Relaxed structures: Bi4STe5

In Bi4STe5, a fraction x of the Te atoms was replaced by Se. Every composition used one cell of 10 atoms with 5 of these sites, and the atoms and the lattice relaxed.

Bi4STe5 (Cm), relaxed in HSE06+D3 (VASP):
{"group": "Cm", "cell": {"a": 20.889, "b": 4.318, "c": 7.467, "beta": 97.05}, "sites": [["Bi", "2a", 0.1938, 0.5, 0.9086], ["Bi", "2a", 0.1978, 0, 0.4075], ["Bi", "2a", 0.4946, 0, 0.5179], ["Bi", "2a", 0.498, 0.5, 0.9984], ["S", "2a", 0.4351, 0, 0.8183], ["Te", "2a", 0.0935, 0.5, 0.2074], ["Te", "2a", 0.0968, 0, 0.7049], ["Te", "2a", 0.2789, 0, 0.0988], ["Te", "2a", 0.2792, 0.5, 0.6064], ["Te", "2a", 0.4138, 0.5, 0.3126]]}

Bi4STe4Se (Cm), relaxed in HSE06+D3 (VASP):
{"group": "Cm", "cell": {"a": 20.628, "b": 4.275, "c": 7.401, "beta": 97.4}, "sites": [["Bi", "2a", 0, 0.5, 0.5228], ["Bi", "2a", 0.1882, 0.5, 0.8993], ["Bi", "2a", 0.1968, 0, 0.4153], ["Bi", "2a", 0.4994, 0.5, 0.9919], ["S", "2a", 0.434, 0, 0.814], ["Se", "2a", 0.0957, 0, 0.7078], ["Te", "2a", 0.0943, 0.5, 0.2075], ["Te", "2a", 0.2742, 0, 0.0977], ["Te", "2a", 0.2815, 0.5, 0.6113], ["Te", "2a", 0.4174, 0.5, 0.3134]]}

Bi4STe4Se (Cm), relaxed in rev-vdW-DF2 (VASP):
{"group": "Cm", "cell": {"a": 20.269, "b": 4.316, "c": 7.465, "beta": 97.52}, "sites": [["Bi", "2a", 0.19, 0.5, 0.8988], ["Bi", "2a", 0.1993, 0, 0.4166], ["Bi", "2a", 0.4968, 0.5, 0.991], ["Bi", "2a", 0.4984, 0, 0.5237], ["S", "2a", 0.4276, 0, 0.8131], ["Se", "2a", 0.0959, 0, 0.7058], ["Te", "2a", 0.0939, 0.5, 0.2083], ["Te", "2a", 0.2793, 0, 0.0969], ["Te", "2a", 0.2874, 0.5, 0.6149], ["Te", "2a", 0.4128, 0.5, 0.3118]]}

Bi4STe4Se (Cm), relaxed in r2SCAN+D3(BJ) (VASP):
{"group": "Cm", "cell": {"a": 20.614, "b": 4.288, "c": 7.42, "beta": 97.42}, "sites": [["Bi", "2a", 0.0012, 0, 0.0079], ["Bi", "2a", 0.3027, 0.5, 0.5849], ["Bi", "2a", 0.3117, 0, 0.1016], ["Bi", "2a", 0.5, 0, 0.4765], ["S", "2a", 0.0677, 0.5, 0.186], ["Se", "2a", 0.4042, 0.5, 0.293], ["Te", "2a", 0.0831, 0, 0.6866], ["Te", "2a", 0.2172, 0, 0.3873], ["Te", "2a", 0.2249, 0.5, 0.9034], ["Te", "2a", 0.4057, 0, 0.792]]}

Bi4STe2Se3 (Cm), relaxed in rev-vdW-DF2 (VASP):
{"group": "Cm", "cell": {"a": 19.689, "b": 4.236, "c": 7.336, "beta": 97.06}, "sites": [["Bi", "2a", 0.0055, 0.5, 0.4816], ["Bi", "2a", 0.0089, 0, 0.0031], ["Bi", "2a", 0.2974, 0.5, 0.5812], ["Bi", "2a", 0.3034, 0, 0.1053], ["S", "2a", 0.0799, 0.5, 0.1864], ["Se", "2a", 0.0835, 0, 0.6809], ["Se", "2a", 0.2172, 0, 0.3951], ["Se", "2a", 0.4066, 0.5, 0.2923], ["Te", "2a", 0.2118, 0.5, 0.9008], ["Te", "2a", 0.4042, 0, 0.7925]]}

Bi4STe2Se3 (Cm), relaxed in r2SCAN+D3(BJ) (VASP):
{"group": "Cm", "cell": {"a": 19.991, "b": 4.209, "c": 7.287, "beta": 96.89}, "sites": [["Bi", "2a", 0.0038, 0.5, 0.4811], ["Bi", "2a", 0.0071, 0, 0.0015], ["Bi", "2a", 0.2992, 0.5, 0.5829], ["Bi", "2a", 0.3054, 0, 0.1058], ["S", "2a", 0.0755, 0.5, 0.1845], ["Se", "2a", 0.0792, 0, 0.679], ["Se", "2a", 0.2218, 0, 0.3971], ["Se", "2a", 0.4065, 0.5, 0.292], ["Te", "2a", 0.2159, 0.5, 0.9029], ["Te", "2a", 0.404, 0, 0.7924]]}

Bi4STeSe4 (Cm), relaxed in rev-vdW-DF2 (VASP):
{"group": "Cm", "cell": {"a": 19.624, "b": 4.188, "c": 7.244, "beta": 96.67}, "sites": [["Bi", "2a", 0.0026, 0.5, 0.4858], ["Bi", "2a", 0.0029, 0, 0.9934], ["Bi", "2a", 0.3047, 0.5, 0.592], ["Bi", "2a", 0.3052, 0, 0.0989], ["S", "2a", 0.0746, 0.5, 0.1808], ["Se", "2a", 0.0831, 0, 0.6797], ["Se", "2a", 0.2237, 0, 0.4016], ["Se", "2a", 0.4049, 0, 0.7929], ["Se", "2a", 0.4053, 0.5, 0.2929], ["Te", "2a", 0.2114, 0.5, 0.901]]}

Bi4STeSe4 (Cm), relaxed in r2SCAN+D3(BJ) (VASP):
{"group": "Cm", "cell": {"a": 19.914, "b": 4.16, "c": 7.2, "beta": 96.44}, "sites": [["Bi", "2a", 0.0011, 0.5, 0.4851], ["Bi", "2a", 0.0012, 0, 0.9921], ["Bi", "2a", 0.3066, 0.5, 0.5931], ["Bi", "2a", 0.3067, 0, 0.0998], ["S", "2a", 0.0704, 0.5, 0.1787], ["Se", "2a", 0.0789, 0, 0.6778], ["Se", "2a", 0.2281, 0, 0.404], ["Se", "2a", 0.4047, 0, 0.793], ["Se", "2a", 0.4053, 0.5, 0.2927], ["Te", "2a", 0.2154, 0.5, 0.9027]]}

Bi4SSe5 (Cm), relaxed in rev-vdW-DF2 (VASP):
{"group": "Cm", "cell": {"a": 19.306, "b": 4.148, "c": 7.183, "beta": 97.19}, "sites": [["Bi", "2a", 0.1985, 0.5, 0.9083], ["Bi", "2a", 0.1993, 0, 0.4085], ["Bi", "2a", 0.4954, 0, 0.5104], ["Bi", "2a", 0.4958, 0.5, 0.0042], ["S", "2a", 0.422, 0, 0.815], ["Se", "2a", 0.0962, 0.5, 0.2076], ["Se", "2a", 0.0975, 0, 0.7074], ["Se", "2a", 0.2818, 0, 0.102], ["Se", "2a", 0.282, 0.5, 0.6042], ["Se", "2a", 0.413, 0.5, 0.3132]]}

Bi4SSe5 (Cm), relaxed in r2SCAN+D3(BJ) (VASP):
{"group": "Cm", "cell": {"a": 19.568, "b": 4.121, "c": 7.138, "beta": 97.03}, "sites": [["Bi", "2a", 0.0024, 0, 0.9948], ["Bi", "2a", 0.003, 0.5, 0.4891], ["Bi", "2a", 0.3023, 0.5, 0.5923], ["Bi", "2a", 0.3032, 0, 0.0924], ["S", "2a", 0.074, 0.5, 0.1835], ["Se", "2a", 0.0829, 0, 0.6853], ["Se", "2a", 0.2222, 0, 0.3975], ["Se", "2a", 0.2224, 0.5, 0.8995], ["Se", "2a", 0.4026, 0.5, 0.2924], ["Se", "2a", 0.4036, 0, 0.7925]]}
